Relaxed point defects in Co6GeB2 (Immm)

Each is one defect in a periodic cell, named by the atoms that it adds and removes. Nearby atoms may have rearranged, and its site needn't be the most stable one. Unless it was free, the lattice is the bulk crystal's, which may come from another functional.

Cu in place of one Co atom (B16Co47CuGe8, net moment 56.1 μB), relaxed in r2SCAN:
72
Lattice="-6.6744 -6.8448 0 -6.6744 6.8448 0 6.6744 0 -7.5772" pbc="T T T"
Co -4.706 -1.289 -7.565
Co 4.712 -1.289 -7.566
Ge 0.003 0.003 -7.57
Co -1.96 1.302 -7.576
B 0.003 4.409 -7.575
B -3.349 0.02 -6.681
B 3.356 0.022 -6.682
Co -1.303 -3.415 -6.229
Co 1.311 -3.415 -6.228
Co -1.304 3.423 -6.189
Co 1.31 3.422 -6.189
Co -6.671 -1.406 -5.765
Co 0.004 -1.404 -5.764
Co 0.004 1.403 -5.765
Cu -6.671 1.417 -5.726
Co -3.326 -4.823 -5.606
Co -3.32 -2.032 -5.6
Co -3.343 2.021 -5.606
Co -3.349 4.813 -5.6
Co -2.021 -0.003 -5.172
Co 2.029 -0.002 -5.173
Co -8.721 -0.032 -5.134
Co -4.619 -0.032 -5.134
B 0.004 -3.381 -4.677
B 0.003 3.421 -4.674
B -3.329 -5.852 -3.79
Co -5.296 -4.726 -3.787
Co -1.375 -4.719 -3.77
Ge -3.335 -3.424 -3.787
Co -5.299 -2.129 -3.778
Co -1.371 -2.116 -3.779
B -3.332 -0.99 -3.787
Ge -6.671 -0.016 -3.776
Ge 0.004 0 -3.79
B -3.339 0.992 -3.79
Co -5.293 2.126 -3.769
Co -1.372 2.118 -3.787
Ge -3.333 3.421 -3.787
Co -5.296 4.728 -3.779
Co -1.37 4.715 -3.779
B -3.335 5.856 -3.787
B -6.672 -3.43 -2.896
B -6.671 3.417 -2.903
Co -8.705 -0.008 -2.404
Co -4.637 -0.008 -2.404
Co -2.028 0.003 -2.409
Co 2.035 0.004 -2.408
Co -3.325 -4.82 -1.975
Co -3.322 -2.022 -1.973
Co -3.341 2.025 -1.975
Co -3.345 4.823 -1.973
Co -6.672 -1.394 -1.807
Co 0.003 -1.398 -1.816
Co -6.672 1.395 -1.813
Co 0.003 1.396 -1.812
Co -7.988 -3.411 -1.386
Co -5.354 -3.412 -1.386
Co -7.97 3.425 -1.382
Co -5.371 3.425 -1.383
B -10.011 0.007 -0.886
B -3.33 0.007 -0.886
B -6.671 -4.381 -0.045
B -6.672 -2.428 -0.007
Co -8.638 -1.294 -0.001
Co -4.703 -1.294 -0.001
Co -11.392 1.314 -0.024
Co -4.708 1.302 -0.001
Co -1.949 1.314 -0.026
B -6.671 2.439 -0.001
Ge -9.996 3.428 -0.002
Ge -3.346 3.428 -0.002
Ge -6.67 6.84 -0.002

Cu in place of one Ge atom (B16Co48CuGe7, net moment 60.5 μB), relaxed in r2SCAN:
72
Lattice="-6.6744 -6.8448 0 -6.6744 6.8448 0 6.6744 0 -7.5772" pbc="T T T"
B -3.344 0 -6.685
B 3.344 0 -6.685
Co -1.304 -3.424 -6.213
Co 1.304 -3.424 -6.213
Co -1.304 3.424 -6.213
Co 1.304 3.424 -6.213
Co -6.674 -1.406 -5.753
Co 0 -1.403 -5.766
Co -6.674 1.406 -5.753
Co 0 1.403 -5.766
Co -3.332 -4.823 -5.604
Co -3.342 -2.022 -5.604
Co -3.342 2.022 -5.604
Co -3.332 4.823 -5.604
Co -8.695 0 -5.161
Co -4.654 0 -5.161
Co -2.031 0 -5.173
Co 2.031 0 -5.173
B 0 -3.417 -4.683
B 0 3.417 -4.683
B -3.337 -5.857 -3.789
Co -5.305 -4.726 -3.785
Co -1.37 -4.726 -3.792
Ge -3.337 -3.422 -3.789
Co -5.305 -2.119 -3.792
Co -1.37 -2.119 -3.785
B -3.337 -0.988 -3.789
Ge -6.674 0 -3.781
Ge 0 0 -3.797
B -3.337 0.988 -3.789
Co -5.305 2.119 -3.792
Co -1.37 2.119 -3.785
Ge -3.337 3.422 -3.789
Co -5.305 4.726 -3.785
Co -1.37 4.726 -3.792
B -3.337 5.857 -3.789
B -6.674 -3.417 -2.894
B -6.674 3.417 -2.894
Co -8.705 0 -2.405
Co -4.643 0 -2.405
Co -2.02 0 -2.416
Co 2.02 0 -2.416
Co -3.342 -4.823 -1.973
Co -3.332 -2.022 -1.973
Co -3.332 2.022 -1.973
Co -3.342 4.823 -1.973
Co -6.674 -1.403 -1.811
Co 0 -1.406 -1.824
Co -6.674 1.403 -1.811
Co 0 1.406 -1.824
Co -7.979 -3.424 -1.364
Co -5.37 -3.424 -1.364
Co -7.979 3.424 -1.364
Co -5.37 3.424 -1.364
B -10.018 0 -0.892
B -3.331 0 -0.892
B -6.674 -4.485 0
Ge -3.337 -3.422 0
B -6.674 -2.434 0
Co -11.394 -1.298 0
Co -8.636 -1.301 0
Co -4.713 -1.301 0
Co -1.954 -1.298 0
Ge -6.674 0 0
Cu 0 0 0
Co -11.394 1.298 0
Co -8.636 1.301 0
Co -4.713 1.301 0
Co -1.954 1.298 0
B -6.674 2.434 0
Ge -3.337 3.422 0
B -6.674 4.485 0

Cu in place of one B atom (B15Co48CuGe8, net moment 58.1 μB), relaxed in r2SCAN:
72
Lattice="-6.6744 -6.8448 0 -6.6744 6.8448 0 6.6744 0 -7.5772" pbc="T T T"
Ge 0.004 -6.741 -7.576
Cu 0.004 -4.321 -7.576
Ge -3.294 -3.434 -7.576
Ge 3.301 -3.434 -7.576
B 0.001 -2.335 -7.576
Co -4.727 -1.307 -7.576
Co -1.964 -1.327 -7.576
Co 1.971 -1.327 -7.576
Co 4.733 -1.306 -7.576
Ge 0.004 -0.043 -7.576
Co -4.6 1.249 -7.576
Co 4.607 1.248 -7.576
Co -1.947 1.284 -7.576
Co 1.955 1.285 -7.576
B 0.003 2.429 -7.576
B 0.003 4.422 -7.576
B -3.322 -0.031 -6.678
B 3.329 -0.032 -6.678
Co -1.302 3.423 -6.227
Co 1.309 3.423 -6.227
Co -1.408 -3.375 -5.992
Co 1.415 -3.377 -5.991
Co -6.671 -1.365 -5.8
Co 0.003 1.38 -5.792
Co 0.004 -1.434 -5.743
Co -3.355 -4.82 -5.596
Co -3.371 -2.009 -5.596
Co -6.671 1.375 -5.602
Co -3.312 2.024 -5.596
Co -3.297 4.836 -5.596
Co -8.706 0.027 -5.156
Co -4.636 0.027 -5.155
Co -2.026 -0.02 -5.166
Co 2.033 -0.02 -5.165
B 0.004 3.433 -4.731
B 0.003 -3.426 -4.609
Co -5.289 -4.722 -3.864
Co -5.295 -2.11 -3.854
Co -1.378 2.123 -3.863
Co -1.373 4.735 -3.854
B -3.334 -5.852 -3.787
Ge -3.334 -3.415 -3.787
B -3.333 -0.983 -3.787
Ge -6.671 -0.031 -3.757
Ge 0.003 -0.031 -3.818
B -3.334 0.993 -3.787
Ge -3.334 3.429 -3.787
B -3.334 5.862 -3.787
Co -1.378 -4.722 -3.711
Co -1.373 -2.11 -3.721
Co -5.289 2.123 -3.711
Co -5.295 4.735 -3.721
B -6.671 -3.426 -2.966
B -6.671 3.433 -2.844
Co -8.7 -0.02 -2.409
Co -4.641 -0.019 -2.41
Co -2.031 0.027 -2.418
Co 2.038 0.027 -2.419
Co -3.312 -4.82 -1.979
Co -3.297 -2.009 -1.979
Co 0.004 1.376 -1.972
Co -3.355 2.025 -1.979
Co -3.37 4.835 -1.979
Co -6.67 -1.434 -1.832
Co 0.003 -1.365 -1.775
Co -6.671 1.38 -1.783
Co -8.081 -3.375 -1.582
Co -5.26 -3.377 -1.584
Co -7.976 3.423 -1.348
Co -5.365 3.423 -1.347
B -9.997 -0.031 -0.896
B -3.346 -0.032 -0.897

Ga in place of one Co atom (B16Co47GaGe8, net moment 55 μB), relaxed in r2SCAN:
72
Lattice="-6.6744 -6.8448 0 -6.6744 6.8448 0 6.6744 0 -7.5772" pbc="T T T"
Ge -3.322 -3.423 -7.573
Ge 3.33 -3.423 -7.574
B 0.003 -2.431 -7.565
Co -4.705 -1.307 -7.561
Co -1.973 -1.284 -7.569
Co 1.98 -1.283 -7.569
Co 4.712 -1.306 -7.561
Ge 0.003 0.005 -7.575
Co -1.967 1.302 -7.57
Co 1.972 1.303 -7.57
B 0.002 2.429 -7.574
B -3.36 0.02 -6.676
B 3.367 0.021 -6.674
Co -1.29 -3.404 -6.202
Co 1.297 -3.403 -6.204
Co -1.308 3.414 -6.194
Co 1.314 3.413 -6.197
Co -6.671 -1.401 -5.785
Co 0.004 -1.378 -5.762
Co 0.003 1.396 -5.764
Ga -6.668 1.447 -5.692
Co -3.307 -4.82 -5.604
Co -3.337 -2.029 -5.598
Co -3.362 2.025 -5.604
Co -3.332 4.816 -5.598
Co -2.033 0.003 -5.175
Co 2.04 0.003 -5.173
Co -8.699 -0.018 -5.128
Co -4.64 -0.019 -5.13
B 0.005 -3.313 -4.655
B 0.004 3.418 -4.689
B -3.317 -5.851 -3.789
Co -5.289 -4.726 -3.806
Co -1.364 -4.712 -3.769
Ge -3.332 -3.425 -3.782
Co -5.299 -2.135 -3.789
Co -1.387 -2.108 -3.791
B -3.342 -0.986 -3.788
Ge 0.002 0.008 -3.792
B -3.352 0.992 -3.788
Co -5.304 2.134 -3.767
Co -1.378 2.119 -3.805
Ge -3.335 3.419 -3.782
Co -5.279 4.739 -3.791
Co -1.37 4.711 -3.789
B -3.325 5.857 -3.788
Ge -6.668 -0.072 -3.718
B -6.671 -3.435 -2.916
B -6.67 3.425 -2.894
Co -8.705 -0.005 -2.39
Co -4.636 -0.004 -2.385
Co -2.026 0.002 -2.415
Co 2.032 0.003 -2.415
Co -3.338 -4.827 -1.971
Co -3.326 -2.019 -1.972
Co -3.329 2.018 -1.97
Co -3.342 4.826 -1.972
Co 0.003 -1.444 -1.851
Co -6.671 -1.416 -1.78
Co -6.672 1.397 -1.804
Co 0.003 1.415 -1.825
Co -7.993 -3.412 -1.418
Co -5.348 -3.413 -1.419
Co -7.988 3.412 -1.381
Co -5.354 3.412 -1.379
B -10.02 0.01 -0.88
B -3.321 0.011 -0.878
B -6.67 -4.33 -0.086
Ge 0.004 -0.053 -0.092
Co -11.417 1.294 -0.013
Co -1.924 1.294 -0.011
B -6.673 4.397 -0.003

Ga in place of one Ge atom (B16Co48GaGe7, net moment 58.5 μB), relaxed in r2SCAN:
72
Lattice="-6.6744 -6.8448 0 -6.6744 6.8448 0 6.6744 0 -7.5772" pbc="T T T"
B 0.005 -4.443 -7.576
Ge -3.335 -3.42 -7.576
Ge 3.339 -3.421 -7.576
B 0.004 -2.435 -7.576
Co -4.695 -1.312 -7.576
Co -1.961 -1.299 -7.576
Co 1.97 -1.299 -7.576
Co 4.704 -1.312 -7.576
Ga -6.669 0.002 -7.575
Ge 0.005 0.002 -7.576
Co -4.695 1.316 -7.576
Co -1.961 1.303 -7.576
Co 1.97 1.303 -7.576
Co 4.704 1.316 -7.576
B 0.004 2.438 -7.576
B 0.005 4.447 -7.576
B -3.341 0.002 -6.686
B 3.346 0.002 -6.686
Co -1.304 -3.42 -6.205
Co 1.31 -3.42 -6.2
Co -1.304 3.423 -6.205
Co 1.31 3.424 -6.201
Co 0.004 -1.398 -5.767
Co 0.004 1.401 -5.767
Co -6.671 -1.407 -5.748
Co -6.671 1.411 -5.748
Co -3.332 -4.819 -5.598
Co -3.336 -2.021 -5.598
Co -3.336 2.025 -5.598
Co -3.332 4.823 -5.598
Co -8.692 0.002 -5.17
Co -4.65 0.002 -5.17
Co -2.03 0.002 -5.166
Co 2.037 0.002 -5.167
B 0.003 -3.423 -4.68
B 0.003 3.427 -4.681
B -3.333 -5.856 -3.787
Co -5.3 -4.721 -3.793
Co -1.369 -4.722 -3.782
Ge -3.335 -3.42 -3.787
Co -5.3 -2.12 -3.782
Co -1.37 -2.119 -3.792
B -3.333 -0.985 -3.787
Ge -6.671 0.002 -3.783
Ge 0.003 0.002 -3.792
B -3.333 0.988 -3.787
Co -5.3 2.124 -3.781
Co -1.37 2.123 -3.792
Ge -3.335 3.424 -3.788
Co -5.299 4.725 -3.792
Co -1.369 4.726 -3.782
B -3.333 5.86 -3.787
B -6.672 -3.423 -2.894
B -6.672 3.427 -2.894
Co -8.704 0.002 -2.409
Co -4.637 0.002 -2.407
Co -2.017 0.002 -2.405
Co 2.025 0.002 -2.405
Co -3.336 -4.82 -1.977
Co -3.332 -2.021 -1.976
Co -3.332 2.025 -1.977
Co -3.336 4.823 -1.977
Co -6.671 -1.397 -1.808
Co 0.003 -1.406 -1.826
Co -6.671 1.401 -1.808
Co 0.003 1.41 -1.827
Co -7.978 -3.42 -1.369
Co -5.364 -3.42 -1.374
Co -7.978 3.424 -1.369
Co -5.364 3.424 -1.374
B -10.015 0.002 -0.889
B -3.328 0.002 -0.889

Ga in place of one B atom (B15Co48GaGe8, net moment 57.5 μB), relaxed in r2SCAN:
72
Lattice="-6.6744 -6.8448 0 -6.6744 6.8448 0 6.6744 0 -7.5772" pbc="T T T"
Ge 0.004 -6.832 -7.576
Ga 0.004 -4.35 -7.576
Ge -3.292 -3.431 -7.576
Ge 3.297 -3.432 -7.576
B 0.001 -2.232 -7.576
Co -4.712 -1.318 -7.576
Co -1.963 -1.313 -7.576
Co 1.969 -1.313 -7.576
Co 4.718 -1.318 -7.576
Ge 0.003 -0.008 -7.576
Co -4.628 1.247 -7.576
Co 4.636 1.247 -7.576
Co -1.957 1.295 -7.576
Co 1.964 1.294 -7.576
B 0.004 2.433 -7.576
B 0.004 4.413 -7.576
B -3.324 -0.028 -6.678
B 3.33 -0.03 -6.678
Co -1.309 3.421 -6.223
Co 1.316 3.421 -6.223
Co -1.385 -3.36 -6.005
Co 1.393 -3.361 -6.003
Co -6.672 -1.389 -5.778
Co 0.004 1.39 -5.787
Co 0.003 -1.395 -5.735
Co -3.346 -4.822 -5.596
Co -3.363 -2.01 -5.595
Co -6.671 1.342 -5.619
Co -3.321 2.023 -5.595
Co -3.304 4.834 -5.594
Co -8.705 0.022 -5.159
Co -4.638 0.022 -5.156
Co -2.028 -0.015 -5.167
Co 2.035 -0.016 -5.165
B 0.003 3.428 -4.729
B 0.003 -3.44 -4.604
Co -5.288 -4.723 -3.859
Co -1.379 2.122 -3.858
B -3.333 -5.852 -3.788
Ge -3.333 -3.419 -3.788
Co -5.294 -2.115 -3.842
B -3.333 -0.984 -3.787
Ge -6.672 -0.026 -3.757
Ge 0.003 -0.025 -3.817
B -3.333 0.993 -3.787
Ge -3.333 3.426 -3.787
Co -1.373 4.73 -3.842
B -3.333 5.861 -3.787
Co -1.379 -4.723 -3.717
Co -1.373 -2.115 -3.733
Co -5.288 2.121 -3.717
Co -5.294 4.73 -3.733
B -6.671 -3.44 -2.971
B -6.671 3.428 -2.845
Co -8.702 -0.015 -2.407
Co -4.64 -0.016 -2.409
Co -2.03 0.022 -2.416
Co 2.036 0.022 -2.419
Co -3.322 -4.823 -1.98
Co -3.304 -2.011 -1.98
Co 0.005 1.342 -1.956
Co -3.346 2.023 -1.979
Co -3.362 4.834 -1.98
Co -6.671 -1.396 -1.84
Co 0.003 -1.389 -1.797
Co -6.67 1.39 -1.788
Co -8.06 -3.36 -1.57
Co -5.282 -3.361 -1.573
Co -7.984 3.421 -1.352
Co -5.358 3.421 -1.352
B -9.998 -0.028 -0.896
B -3.345 -0.029 -0.897

Zn in place of one Co atom (B16Co47Ge8Zn, net moment 55.5 μB), relaxed in r2SCAN:
72
Lattice="-6.6744 -6.8448 0 -6.6744 6.8448 0 6.6744 0 -7.5772" pbc="T T T"
Ge -3.337 -3.421 -7.576
B 0.007 -2.429 -7.575
Co -4.705 -1.299 -7.561
Co -1.967 -1.29 -7.573
Co 1.977 -1.287 -7.574
Co 4.712 -1.297 -7.561
Ge 0.004 0.005 -7.572
Co -1.964 1.302 -7.573
Co 1.97 1.303 -7.574
B 0.003 2.434 -7.575
Ge -3.334 3.424 -7.576
B -3.358 0.022 -6.676
B 3.364 0.024 -6.676
Co -1.296 -3.405 -6.224
Co 1.302 -3.403 -6.217
Co -1.308 3.419 -6.191
Co 1.312 3.418 -6.19
Co -6.671 -1.401 -5.776
Co 0.005 -1.389 -5.765
Co 0.003 1.401 -5.764
Zn -6.667 1.428 -5.702
Co -3.31 -4.822 -5.606
Co -3.327 -2.032 -5.599
Co -3.36 2.022 -5.606
Co -3.342 4.813 -5.6
Co -2.027 0.001 -5.174
Co 2.034 0.002 -5.174
Co -8.715 -0.03 -5.121
Co -4.624 -0.031 -5.119
B 0.004 -3.34 -4.666
B 0.003 3.42 -4.681
B -3.321 -5.85 -3.789
Co -5.292 -4.726 -3.797
Co -1.371 -4.714 -3.763
Ge -3.334 -3.425 -3.785
Co -5.299 -2.134 -3.782
Co -1.38 -2.112 -3.788
B -3.334 -0.99 -3.786
Ge 0.002 0.004 -3.792
B -3.346 0.994 -3.788
Co -5.297 2.131 -3.759
Co -1.377 2.119 -3.796
Ge -3.336 3.419 -3.785
Co -5.287 4.733 -3.788
Co -1.371 4.711 -3.783
B -3.332 5.854 -3.787
Ge -6.671 -0.047 -3.744
B -6.673 -3.434 -2.906
B -6.672 3.422 -2.9
Co -8.706 -0.008 -2.396
Co -4.636 -0.007 -2.394
Co -2.027 0.002 -2.414
Co 2.033 0.002 -2.415
Co -3.333 -4.824 -1.973
Co -3.321 -2.021 -1.972
Co -3.333 2.021 -1.972
Co -3.346 4.824 -1.971
Co -6.67 -1.403 -1.794
Co 0.002 -1.425 -1.837
Co -6.673 1.395 -1.807
Co 0.004 1.407 -1.822
Co -7.992 -3.408 -1.398
Co -5.35 -3.41 -1.406
Co -7.979 3.418 -1.381
Co -5.364 3.418 -1.383
B -10.018 0.009 -0.883
B -3.324 0.01 -0.882
B -6.667 -4.35 -0.076
Ge 0.005 -0.033 -0.057
Co -11.405 1.303 -0.024
Co -1.934 1.305 -0.025
B -6.671 4.402 0

Zn in place of one Ge atom (B16Co48Ge7Zn, net moment 59.3 μB), relaxed in r2SCAN:
72
Lattice="-6.6744 -6.8448 0 -6.6744 6.8448 0 6.6744 0 -7.5772" pbc="T T T"
B 0.005 -4.46 -7.576
Ge -3.335 -3.421 -7.576
B 0.003 -2.433 -7.576
Co -1.963 -1.298 -7.576
Co 1.971 -1.298 -7.576
Co 4.703 -1.318 -7.576
Zn -6.67 0.003 -7.575
Ge 0.005 0.002 -7.576
Co -4.694 1.322 -7.576
Co -1.963 1.303 -7.576
Co 1.971 1.302 -7.576
Co 4.702 1.322 -7.576
B 0.004 2.436 -7.576
Ge -3.334 3.425 -7.576
B 0.004 4.464 -7.576
B -3.346 0.002 -6.685
B 3.352 0.002 -6.685
Co -1.303 -3.419 -6.21
Co 1.31 -3.418 -6.207
Co -1.303 3.422 -6.21
Co 1.309 3.422 -6.207
Co 0.004 -1.398 -5.767
Co 0.003 1.401 -5.767
Co -6.671 -1.406 -5.743
Co -6.671 1.411 -5.742
Co -3.33 -4.819 -5.599
Co -3.338 -2.022 -5.6
Co -3.338 2.025 -5.6
Co -3.33 4.824 -5.6
Co -8.689 0.002 -5.164
Co -4.652 0.002 -5.163
Co -2.03 0.002 -5.168
Co 2.037 0.002 -5.169
B 0.003 -3.424 -4.682
B 0.003 3.428 -4.683
B -3.333 -5.855 -3.787
Co -5.301 -4.723 -3.792
Co -1.368 -4.723 -3.783
Ge -3.334 -3.421 -3.787
Co -5.301 -2.118 -3.783
Co -1.368 -2.118 -3.79
B -3.333 -0.985 -3.787
Ge -6.671 0.002 -3.781
Ge 0.003 0.002 -3.794
B -3.333 0.989 -3.787
Co -5.301 2.122 -3.782
Co -1.368 2.121 -3.791
Ge -3.334 3.424 -3.788
Co -5.301 4.727 -3.791
Co -1.367 4.727 -3.784
B -3.333 5.859 -3.787
B -6.672 -3.425 -2.892
B -6.672 3.428 -2.892
Co -8.705 0.002 -2.406
Co -4.637 0.002 -2.406
Co -2.015 0.002 -2.411
Co 2.022 0.002 -2.412
Co -3.338 -4.819 -1.975
Co -3.33 -2.021 -1.975
Co -3.33 2.026 -1.976
Co -3.338 4.823 -1.975
Co -6.671 -1.397 -1.808
Co 0.004 -1.405 -1.832
Co -6.671 1.401 -1.808
Co 0.004 1.41 -1.832
Co -7.977 -3.419 -1.364
Co -5.365 -3.419 -1.368
Co -7.977 3.422 -1.364
Co -5.365 3.422 -1.367
B -10.02 0.002 -0.89
B -3.322 0.002 -0.89
Co -11.369 -1.318 0.001

Zn in place of one B atom (B15Co48Ge8Zn, net moment 57.7 μB), relaxed in r2SCAN:
72
Lattice="-6.6744 -6.8448 0 -6.6744 6.8448 0 6.6744 0 -7.5772" pbc="T T T"
Ge 0.004 -6.79 -7.576
Zn 0.006 -4.344 -7.575
Ge -3.287 -3.435 -7.576
Ge 3.293 -3.435 -7.576
B 0.002 -2.271 -7.576
Co -4.719 -1.317 -7.576
Co -1.962 -1.317 -7.576
Co 1.969 -1.317 -7.576
Co 4.725 -1.316 -7.576
Ge 0.003 -0.022 -7.576
Co -4.611 1.238 -7.576
Co 4.62 1.239 -7.576
Co -1.952 1.29 -7.576
Co 1.959 1.291 -7.576
B 0.003 2.431 -7.576
B 0.003 4.417 -7.576
B -3.323 -0.032 -6.677
B 3.329 -0.032 -6.677
Co -1.307 3.421 -6.226
Co 1.313 3.421 -6.226
Co -1.392 -3.358 -6
Co 1.4 -3.358 -5.997
Co -6.672 -1.379 -5.788
Co 0.004 1.386 -5.789
Co 0.003 -1.407 -5.737
Co -3.348 -4.82 -5.598
Co -3.366 -2.01 -5.596
Co -6.671 1.349 -5.605
Co -3.32 2.024 -5.597
Co -3.3 4.835 -5.596
Co -8.705 0.026 -5.155
Co -4.638 0.026 -5.154
Co -2.028 -0.018 -5.164
Co 2.034 -0.018 -5.162
B 0.003 3.429 -4.731
B 0.003 -3.438 -4.607
Co -5.288 -4.722 -3.863
Co -5.294 -2.113 -3.85
Co -1.38 2.123 -3.863
B -3.334 -5.85 -3.788
Ge -3.334 -3.417 -3.787
B -3.333 -0.984 -3.787
Ge -6.672 -0.029 -3.756
Ge 0.003 -0.029 -3.818
B -3.334 0.995 -3.787
Ge -3.334 3.427 -3.787
Co -1.373 4.732 -3.849
B -3.333 5.86 -3.787
Co -1.38 -4.722 -3.712
Co -1.373 -2.113 -3.725
Co -5.288 2.122 -3.712
Co -5.294 4.732 -3.725
B -6.671 -3.438 -2.968
B -6.671 3.43 -2.844
Co -8.702 -0.018 -2.411
Co -4.64 -0.018 -2.413
Co -2.031 0.026 -2.419
Co 2.037 0.026 -2.421
Co -3.32 -4.82 -1.978
Co -3.3 -2.01 -1.979
Co 0.004 1.349 -1.969
Co -3.348 2.025 -1.977
Co -3.366 4.834 -1.978
Co -6.671 -1.408 -1.838
Co 0.003 -1.379 -1.787
Co -6.67 1.386 -1.786
Co -8.066 -3.359 -1.574
Co -5.275 -3.359 -1.578
Co -7.982 3.421 -1.349
Co -5.361 3.421 -1.349
B -9.997 -0.032 -0.898
B -3.345 -0.032 -0.898

Li in place of one Co atom (B16Co47Ge8Li, net moment 55.9 μB), relaxed in r2SCAN:
72
Lattice="-6.6744 -6.8448 0 -6.6744 6.8448 0 6.6744 0 -7.5772" pbc="T T T"
Co -4.708 -1.286 -7.558
Co 1.973 -1.294 -7.576
Co 4.716 -1.286 -7.558
Ge 0.004 0.003 -7.575
B 0.004 4.411 -7.57
Ge -6.67 0.017 -7.54
B -3.355 0.028 -6.678
B 3.361 0.028 -6.679
Co -1.287 -3.43 -6.232
Co 1.293 -3.43 -6.23
Co -1.309 3.415 -6.19
Co 1.315 3.415 -6.188
Co -6.671 -1.414 -5.76
Co 0.004 -1.403 -5.767
Co 0.003 1.401 -5.763
Li -6.671 1.444 -5.687
Co -3.3 -4.828 -5.609
Co -3.317 -2.036 -5.602
Co -3.367 2.017 -5.609
Co -3.352 4.808 -5.602
Co -2.024 0 -5.171
Co 2.032 0.001 -5.171
Co -8.718 -0.041 -5.121
Co -4.623 -0.04 -5.12
B 0.004 -3.369 -4.679
B 0.003 3.417 -4.676
B -3.318 -5.85 -3.793
Co -5.291 -4.728 -3.788
Co -1.36 -4.721 -3.781
Ge -3.326 -3.427 -3.789
Co -5.294 -2.134 -3.779
Co -1.369 -2.114 -3.777
B -3.33 -0.993 -3.788
Ge -6.671 -0.004 -3.797
Ge 0.003 -0.002 -3.789
B -3.349 0.995 -3.793
Co -5.308 2.124 -3.779
Co -1.377 2.117 -3.788
Ge -3.342 3.418 -3.789
Co -5.299 4.731 -3.777
Co -1.375 4.711 -3.779
B -3.337 5.851 -3.788
B -6.671 -3.435 -2.9
B -6.671 3.415 -2.904
Co -8.702 -0.005 -2.408
Co -4.641 -0.005 -2.407
Co -2.031 0.003 -2.418
Co 2.038 0.003 -2.418
Co -3.328 -4.82 -1.976
Co -3.319 -2.022 -1.972
Co -3.339 2.025 -1.975
Co -3.349 4.823 -1.972
Co -6.671 -1.388 -1.819
Co 0.003 -1.383 -1.798
Co -6.672 1.398 -1.816
Co 0.004 1.389 -1.811
Co -7.987 -3.409 -1.389
Co -5.356 -3.409 -1.391
Co -7.97 3.431 -1.379
Co -5.373 3.431 -1.381
B -10.012 0.005 -0.889
B -3.33 0.006 -0.889
B -6.67 -4.377 -0.052
B -6.67 -2.431 -0.006
Co -8.639 -1.295 0.001
Co -11.397 1.313 -0.036
Co -8.636 1.302 -0.001
Co -4.705 1.302 -0.001
Co -1.944 1.313 -0.035
B -6.671 2.434 -0.001
Ge -10.002 3.426 -0.001
Ge -3.341 3.426 -0.001

Li in place of one Ge atom (B16Co48Ge7Li, net moment 60 μB), relaxed in r2SCAN:
72
Lattice="-6.6744 -6.8448 0 -6.6744 6.8448 0 6.6744 0 -7.5772" pbc="T T T"
B -3.357 0 -6.689
B 3.357 0 -6.689
Co -1.302 -3.432 -6.214
Co 1.302 -3.432 -6.214
Co -1.302 3.432 -6.214
Co 1.302 3.432 -6.214
Co -6.674 -1.363 -5.778
Co 0 -1.407 -5.764
Co -6.674 1.363 -5.778
Co 0 1.407 -5.764
Co -3.333 -4.82 -5.604
Co -3.342 -2.025 -5.604
Co -3.342 2.025 -5.604
Co -3.333 4.82 -5.604
Co -8.689 0 -5.173
Co -4.66 0 -5.173
Co -2.035 0 -5.169
Co 2.035 0 -5.169
B 0 -3.417 -4.685
B 0 3.417 -4.685
B -3.337 -5.86 -3.789
Co -5.306 -4.727 -3.777
Co -1.368 -4.727 -3.801
Ge -3.337 -3.422 -3.789
Co -5.306 -2.118 -3.801
Co -1.368 -2.118 -3.777
B -3.337 -0.985 -3.789
Ge -6.674 0 -3.785
Ge 0 0 -3.793
B -3.337 0.985 -3.789
Co -5.306 2.118 -3.801
Co -1.368 2.118 -3.777
Ge -3.337 3.422 -3.789
Co -5.306 4.727 -3.777
Co -1.368 4.727 -3.801
B -3.337 5.86 -3.789
B -6.674 -3.417 -2.892
B -6.674 3.417 -2.892
Co -8.709 0 -2.409
Co -4.64 0 -2.409
Co -2.014 0 -2.404
Co 2.014 0 -2.404
Co -3.342 -4.82 -1.973
Co -3.333 -2.025 -1.973
Co -3.333 2.025 -1.973
Co -3.342 4.82 -1.973
Co -6.674 -1.407 -1.813
Co 0 -1.363 -1.8
Co -6.674 1.407 -1.813
Co 0 1.363 -1.8
Co -7.977 -3.432 -1.363
Co -5.372 -3.432 -1.363
Co -7.977 3.432 -1.363
Co -5.372 3.432 -1.363
B -10.032 0 -0.888
B -3.317 0 -0.888
B -6.674 -4.52 0
Ge -3.337 -3.422 0
B -6.674 -2.445 0
Co -11.406 -1.303 0
Co -8.64 -1.302 0
Co -4.709 -1.302 0
Co -1.943 -1.303 0
Ge -6.674 0 0
Li 0 0 0
Co -11.406 1.303 0
Co -8.64 1.302 0
Co -4.709 1.302 0
Co -1.943 1.303 0
B -6.674 2.445 0
Ge -3.337 3.422 0
B -6.674 4.52 0
